Pb3SiSe (Imma)

This crystal was built from Ba3SiO (Imma; itself a constructed crystal) by replacing O by Se, then replacing Ba by Pb.

VASP relaxed the cell in r2SCAN, with PBE PAW potentials (Si, Se, Pb_d), a 520 eV cutoff, Gaussian smearing of 0.1 eV. A copy was also relaxed with PBEsol (VASP).

Computing times, on virtual CPUs of a shared Intel Xeon server
Method | k-points | One run
r2SCAN (VASP) | 6×6×6 | not given
r2SCAN (GPAW) | 6×6×6 | 5.7 min on 8 CPUs
PBEsol (VASP) | 6×6×6 | not given
SCAN (VASP) | 6×6×6 | not given
TM (VASP) | 6×6×6 | not given
HSE06 (VASP) | 3×3×3 | not given
One run is the wall time to compute the 10-atom cell from scratch, at fixed geometry with those k-points, plus any analysis of its bands, orbitals and charges, which differs between methods.

An atom moved by 0.9 Å as the cell relaxed, so its bonds may not be those that it was built with. The cell's proportions changed by 47% as it relaxed. A machine-learned potential finds that this structure, once disturbed, distorts and gains at least 55 meV per atom. The density of states is a broadened average over interpolated bands, and can be 20% or more from the value at the Fermi level itself.

Property | Method and value
Formation energy (eV/atom) | r2SCAN gives 0.110, PBEsol gives 0.152
Volume per atom (Å³) | r2SCAN gives 30.71, PBEsol gives 29.62
Density of states at E_F (states/eV per atom) | r2SCAN gives 0.33, PBEsol gives 0.37

It has no band gap in r2SCAN. The machine-learned potential SevenNet-0 has no result, as it relaxes the parent to another structure.

In r2SCAN it is unstable against its elements.

The crystal is orthorhombic (Imma). Its primitive cell in extended XYZ format, in Å:
10
Lattice="-3.7175 4.6551 4.4371 3.7175 -4.6551 4.4371 3.7175 4.6551 -4.4371" pbc="T T T"
Se 0 0 0
Se 0 4.655 0
Si 0 2.328 5.25
Si 3.717 2.328 -0.813
Pb 0 2.328 2.322
Pb 3.717 2.328 2.115
Pb 1.859 5.286 2.219
Pb 1.859 -0.631 2.219
Pb 1.859 4.025 -2.219
Pb -1.859 5.286 2.219